Relaxed surfaces of FeNi8 (I4/mmm)

Miller indices refer to the conventional cell with roughly a = 7.4 Å, c = 3.5 Å. A slab's termination, or an adsorbate's site, needn't be the most stable one. Unless it was free, the lattice is the bulk crystal's, which may come from another functional.

A (301) slab (6 Fe and 48 Ni atoms, net moment 53.6 μB), relaxed in r2SCAN:
54
Lattice="7.4006 0 0 3.7003 6.4101 0 0 0 24.2185" pbc="T T F"
Ni 2.468 1.423 7.087
Ni 4.932 1.423 7.087
Ni 7.401 1.424 7.089
Fe 3.7 3.567 7.08
Ni 6.176 3.554 7.109
Ni 8.625 3.554 7.109
Ni 4.939 5.705 7.086
Ni 7.401 5.708 7.108
Ni 9.862 5.705 7.086
Fe 0 0.001 9.074
Ni 1.232 2.133 9.084
Ni 3.7 2.137 9.072
Ni 6.169 2.133 9.084
Ni 2.478 4.276 9.072
Ni 4.923 4.276 9.072
Ni 7.401 4.281 9.094
Ni 6.168 6.409 9.096
Ni 8.633 6.409 9.096
Ni 1.23 0.715 11.098
Ni 3.7 0.714 11.099
Ni 6.171 0.715 11.098
Ni 2.468 2.85 11.096
Ni 4.932 2.85 11.096
Fe 7.401 2.847 11.102
Ni 3.7 4.985 11.101
Ni 6.169 4.983 11.106
Ni 8.632 4.983 11.106
Ni 2.471 1.423 13.121
Ni 4.93 1.423 13.121
Ni 7.401 1.424 13.119
Ni 3.7 3.563 13.117
Ni 6.169 3.565 13.113
Ni 8.632 3.565 13.113
Ni 4.932 5.698 13.122
Fe 7.401 5.701 13.116
Ni 9.869 5.698 13.122
Ni 0 0.001 15.147
Ni 2.469 0.005 15.134
Ni 4.932 0.005 15.134
Fe 3.7 2.137 15.144
Ni 6.168 2.139 15.123
Ni 8.633 2.139 15.123
Ni 2.478 4.272 15.146
Ni 4.923 4.272 15.146
Ni 7.401 4.267 15.125
Ni 1.232 0.715 17.132
Ni 3.7 0.714 17.13
Ni 6.169 0.715 17.132
Ni 2.461 2.844 17.132
Ni 4.939 2.844 17.132
Ni 7.401 2.84 17.111
Fe 3.7 4.981 17.139
Ni 6.176 4.994 17.11
Ni 8.625 4.994 17.11

A (110) slab (2 Fe and 16 Ni atoms, net moment 17.6 μB), relaxed in r2SCAN:
18
Lattice="3.4895 0 0 1.7447 5.233 0 0 0 22.8616" pbc="T T F"
Ni 1.745 0 7.1
Ni 3.489 1.748 7.128
Ni 1.745 3.485 7.128
Fe 0 0 8.796
Ni 1.745 1.739 8.8
Ni 3.489 3.494 8.8
Ni 1.745 0 10.551
Ni 3.489 1.743 10.562
Ni 1.745 3.49 10.562
Ni 0 0 12.311
Ni 1.745 1.743 12.3
Ni 3.489 3.49 12.3
Fe 1.745 0 14.065
Ni 3.489 1.739 14.061
Ni 1.745 3.494 14.061
Ni 1.745 1.748 15.733
Ni 3.489 3.485 15.733
Ni 0 0 15.762

A (411) slab (7 Fe and 56 Ni atoms, net moment 61.8 μB), relaxed in r2SCAN:
63
Lattice="7.4014 0 0 1.2321 8.0887 0 0 0 24.7808" pbc="T T F"
Ni 1.24 1.999 7.177
Ni 3.696 1.977 7.166
Ni 6.178 2.023 7.16
Fe 1.231 8.069 7.644
Ni 3.707 8.061 7.63
Ni 6.163 8.075 7.637
Ni 2.464 6.022 8.155
Ni 4.928 6.029 8.174
Ni 7.404 6.021 8.174
Ni 1.222 3.972 8.62
Ni 3.703 3.965 8.618
Ni 6.168 3.979 8.652
Ni 2.466 1.892 9.201
Fe 4.934 1.899 9.205
Ni 7.393 1.896 9.201
Ni 2.466 7.89 9.736
Ni 7.402 7.905 9.736
Ni 4.935 7.899 9.76
Ni 1.237 5.828 10.264
Ni 3.701 5.825 10.266
Ni 6.162 5.832 10.269
Fe 2.465 3.762 10.759
Ni 4.927 3.76 10.78
Ni 7.406 3.769 10.784
Ni 1.232 1.69 11.324
Ni 3.697 1.698 11.322
Ni 6.169 1.692 11.327
Ni 1.231 7.712 11.868
Ni 3.701 7.712 11.869
Ni 6.164 7.71 11.879
Ni 2.462 5.64 12.383
Ni 4.936 5.648 12.398
Fe 7.4 5.644 12.39
Ni 1.234 3.578 12.902
Ni 3.697 3.576 12.912
Ni 6.167 3.576 12.913
Ni 2.469 1.501 13.459
Ni 4.934 1.509 13.457
Ni 7.398 1.507 13.454
Ni 2.471 7.528 14.001
Fe 4.933 7.526 14.022
Ni 7.394 7.519 13.997
Ni 1.236 5.456 14.512
Ni 3.697 5.462 14.515
Ni 6.161 5.46 14.517
Ni 2.463 3.389 15.021
Ni 4.932 3.397 15.045
Ni 7.397 3.382 15.045
Fe 1.232 1.3 15.576
Ni 3.699 1.306 15.58
Ni 6.174 1.303 15.58
Ni 1.23 7.308 16.128
Ni 3.695 7.323 16.163
Ni 6.176 7.316 16.16
Ni 2.47 5.259 16.607
Ni 4.933 5.265 16.626
Ni 7.395 5.267 16.607
Ni 1.235 3.212 17.144
Fe 6.167 3.219 17.136
Ni 3.691 3.226 17.151
Ni 2.47 1.222 17.615
Ni 4.926 1.2 17.604
Ni 7.389 1.176 17.62

A (211) slab (5 Fe and 40 Ni atoms, net moment 44.2 μB), relaxed in r2SCAN:
45
Lattice="5.5162 0 0 -1.6556 7.2139 0 0 0 25.3489" pbc="T T F"
Ni 2.189 1.771 7.192
Ni 1.639 4.176 7.165
Ni 1.109 6.574 7.171
Ni 0.559 0.13 7.876
Ni 0.01 2.538 7.864
Fe -0.554 4.934 7.878
Ni 3.891 0.896 8.649
Ni 2.784 5.694 8.638
Ni 3.341 3.288 8.655
Ni 1.664 1.646 9.495
Ni 1.101 4.047 9.468
Ni 0.548 6.448 9.468
Ni 4.956 2.397 10.27
Ni 4.404 4.811 10.262
Fe 3.854 7.209 10.272
Ni 3.316 0.757 11.078
Ni 2.758 3.167 11.08
Ni 2.202 5.567 11.072
Ni 1.096 1.519 11.869
Ni 0.552 3.923 11.868
Ni 0 6.326 11.869
Fe 4.412 2.279 12.674
Ni 3.859 4.68 12.676
Ni 3.31 7.091 12.673
Ni 2.757 0.635 13.481
Ni 2.213 3.039 13.48
Ni 1.653 5.445 13.48
Ni 0.551 1.39 14.269
Ni -0.007 3.8 14.271
Ni -0.549 6.204 14.277
Ni 3.869 2.16 15.079
Fe 3.315 4.562 15.077
Ni 2.766 6.96 15.087
Ni 2.207 0.51 15.881
Ni 1.645 2.911 15.854
Ni 1.105 5.323 15.881
Ni -0.032 1.27 16.694
Ni -0.582 3.661 16.7
Ni -1.131 6.077 16.711
Ni 3.299 2.019 17.485
Ni 2.75 4.427 17.473
Fe 2.207 6.837 17.471
Ni 1.67 0.381 18.184
Ni 1.12 2.786 18.157
Ni 0.544 5.197 18.178
